Relaxed structures: R-3c Fe2O3(0001) on Fd-3m C(111)

1 cell of Fe2O3(0001) on 4 of C(111), with [11-20] along [10-1]; the film is strained by +0.8% and +0.8% in the plane and −0.5% along its normal. The learned potential PET-MAD placed the film on the substrate, for up to three pairs of terminations. DFT then relaxed up to 6 Å on each side of the interface, with the rest of the substrate held and the rest of the film rigid, and the same atoms of each slab alone.

The interface (56 C, 20 Fe, 4 H and 30 O atoms), relaxed in r2SCAN+rVV10:
110
Lattice="5.0329 0 0 -2.5165 4.3586 0 0 0 50.4" pbc="T T F"
H 1.26 0.726 6.823
H 3.776 0.726 6.823
H 0.002 2.905 6.823
H 2.518 2.905 6.823
C 1.259 0.726 7.923
C 3.775 0.726 7.923
C 0 2.905 7.923
C 2.517 2.905 7.923
C 0.001 1.452 8.407
C 2.517 1.452 8.407
C -1.258 3.631 8.407
C 1.259 3.631 8.407
C 0 1.452 9.949
C 2.517 1.452 9.949
C -1.258 3.632 9.949
C 1.258 3.632 9.949
C 0 0 10.462
C 2.517 0 10.462
C -1.258 2.179 10.462
C 1.259 2.179 10.462
C 0 0 12
C 2.517 0 12
C -1.258 2.179 12
C 1.258 2.179 12
C 1.258 0.726 12.513
C 3.775 0.726 12.513
C 0 2.906 12.513
C 2.517 2.906 12.513
C 1.258 0.726 14.054
C 3.775 0.726 14.054
C 0 2.906 14.054
C 2.517 2.906 14.054
C 0 1.453 14.568
C 2.517 1.453 14.568
C -1.258 3.632 14.568
C 1.258 3.632 14.568
C 0 1.453 16.109
C 2.517 1.453 16.109
C -1.258 3.632 16.109
C 1.258 3.632 16.109
C 0 0 16.623
C 2.517 0 16.623
C -1.258 2.179 16.623
C 1.258 2.179 16.623
C 2.513 0 18.164
C 1.257 2.179 18.18
C 3.774 2.179 18.168
C 2.516 4.356 18.166
C 1.254 0.718 18.669
C 3.773 0.724 18.651
C -0.008 2.911 18.67
C 2.522 2.908 18.67
C 1.25 0.729 20.285
C 3.773 0.728 20.291
C -0.004 2.913 20.287
C 2.515 2.905 20.287
C 2.512 1.449 20.63
C -0.006 1.461 20.63
C 1.257 3.634 20.631
C -1.262 3.637 20.751
Fe -1.273 3.634 22.79
O 0.421 0.8 23.219
O 2.849 2.16 23.221
O 0.457 3.581 23.216
Fe 3.758 0.726 24.103
Fe 1.241 2.181 24.509
O 2.186 0.744 25.474
O -0.477 2.078 25.473
O 2.011 3.718 25.477
Fe -1.277 3.633 26.308
Fe 3.755 0.727 26.927
O 0.463 0.578 27.75
O 3.014 2.311 27.75
O 0.238 3.652 27.751
Fe 1.239 2.18 28.554
Fe -1.278 3.633 29.206
O 2.013 0.876 30.01
O -0.277 2.162 30.011
O 1.98 3.503 30.01
Fe 3.755 0.728 30.842
Fe 1.238 2.18 31.46
O 0.238 0.747 32.293
O 2.98 2.031 32.292
O 0.498 3.763 32.292
Fe -1.278 3.633 33.096
Fe 3.755 0.727 33.748
O 1.98 0.597 34.552
O -0.504 2.329 34.553
O 2.239 3.615 34.553
Fe 1.239 2.181 35.385
Fe -1.278 3.633 36.002
O 0.498 0.858 36.835
O 2.755 2.2 36.836
O 0.463 3.484 36.835
Fe 3.755 0.727 37.639
Fe 1.239 2.18 38.291
O 2.24 0.709 39.095
O -0.536 2.05 39.095
O 2.013 3.782 39.095
Fe -1.278 3.634 39.923
Fe 3.754 0.727 40.476
O 0.465 0.624 41.332
O 2.973 2.287 41.333
O 0.278 3.628 41.332
Fe 1.238 2.18 42.324
Fe -1.277 3.633 42.685
O 1.98 0.788 43.553
O -0.336 2.234 43.552
O 2.074 3.518 43.552
Fe 3.755 0.727 43.663

The slab of Fd-3m C(111) alone (56 C and 4 H atoms), relaxed in r2SCAN+rVV10:
60
Lattice="5.0329 0 0 -2.5165 4.3586 0 0 0 28" pbc="T T F"
H 1.26 0.726 7.023
H 3.776 0.726 7.023
H 0.002 2.905 7.023
H 2.518 2.905 7.023
C 1.259 0.726 8.123
C 3.775 0.726 8.123
C 0 2.905 8.123
C 2.517 2.905 8.123
C 0.001 1.452 8.607
C 2.517 1.452 8.607
C -1.258 3.631 8.607
C 1.259 3.631 8.607
C 0 1.452 10.149
C 2.517 1.452 10.149
C -1.258 3.632 10.149
C 1.258 3.632 10.149
C 0 0 10.662
C 2.517 0 10.662
C -1.258 2.179 10.662
C 1.259 2.179 10.662
C 0 0 12.199
C 2.517 0 12.199
C -1.258 2.179 12.199
C 1.258 2.179 12.199
C 1.258 0.726 12.713
C 3.775 0.726 12.713
C 0 2.906 12.713
C 2.517 2.906 12.713
C 1.258 0.726 14.254
C 3.775 0.726 14.254
C 0 2.906 14.254
C 2.517 2.906 14.254
C 0 1.453 14.768
C 2.517 1.453 14.768
C -1.258 3.632 14.768
C 1.258 3.632 14.768
C 0 1.453 16.309
C 2.517 1.453 16.309
C -1.258 3.632 16.309
C 1.258 3.632 16.309
C 0 0 16.822
C 2.517 0 16.822
C -1.258 2.179 16.822
C 1.258 2.179 16.822
C 0.002 0.001 18.379
C 2.519 0.002 18.38
C -1.257 2.181 18.379
C 1.258 2.181 18.378
C 1.26 0.728 18.862
C 3.779 0.728 18.861
C 0 2.907 18.858
C 2.518 2.907 18.861
C 2.511 2.91 20.55
C 1.253 0.732 20.55
C 3.77 0.731 20.551
C -0.004 2.91 20.557
C -0.005 1.458 20.819
C 2.511 1.457 20.816
C -1.263 3.638 20.817
C 1.254 3.637 20.82

The strained slab of R-3c Fe2O3(0001) alone (20 Fe and 30 O atoms), relaxed in r2SCAN+rVV10:
50
Lattice="5.0329 0 0 -2.5165 4.3586 0 0 0 33.6" pbc="T T F"
Fe -1.268 3.628 6.341
O 0.417 0.83 6.582
O 2.829 2.128 6.582
O 0.499 3.569 6.582
Fe 3.765 0.723 7.457
Fe 1.248 2.176 7.877
O 2.194 0.727 8.837
O -0.479 2.081 8.837
O 2.03 3.719 8.837
Fe -1.268 3.629 9.696
Fe 3.764 0.723 10.296
O 0.473 0.574 11.128
O 3.024 2.306 11.128
O 0.248 3.648 11.129
Fe 1.248 2.176 11.932
Fe -1.268 3.628 12.584
O 2.022 0.872 13.389
O -0.268 2.157 13.389
O 1.99 3.499 13.388
Fe 3.765 0.724 14.22
Fe 1.248 2.176 14.838
O 0.248 0.742 15.672
O 2.989 2.027 15.671
O 0.507 3.759 15.671
Fe -1.268 3.629 16.474
Fe 3.765 0.723 17.127
O 1.99 0.593 17.931
O -0.494 2.325 17.931
O 2.249 3.61 17.931
Fe 1.248 2.176 18.763
Fe -1.269 3.629 19.381
O 0.507 0.853 20.213
O 2.764 2.195 20.214
O 0.473 3.48 20.213
Fe 3.765 0.723 21.017
Fe 1.248 2.176 21.669
O 2.249 0.705 22.474
O -0.527 2.046 22.473
O 2.022 3.777 22.474
Fe -1.269 3.629 23.302
Fe 3.764 0.723 23.855
O 0.474 0.619 24.71
O 2.983 2.283 24.712
O 0.287 3.623 24.71
Fe 1.248 2.176 25.702
Fe -1.268 3.628 26.063
O 1.99 0.784 26.931
O -0.327 2.229 26.931
O 2.083 3.514 26.93
Fe 3.764 0.723 27.041
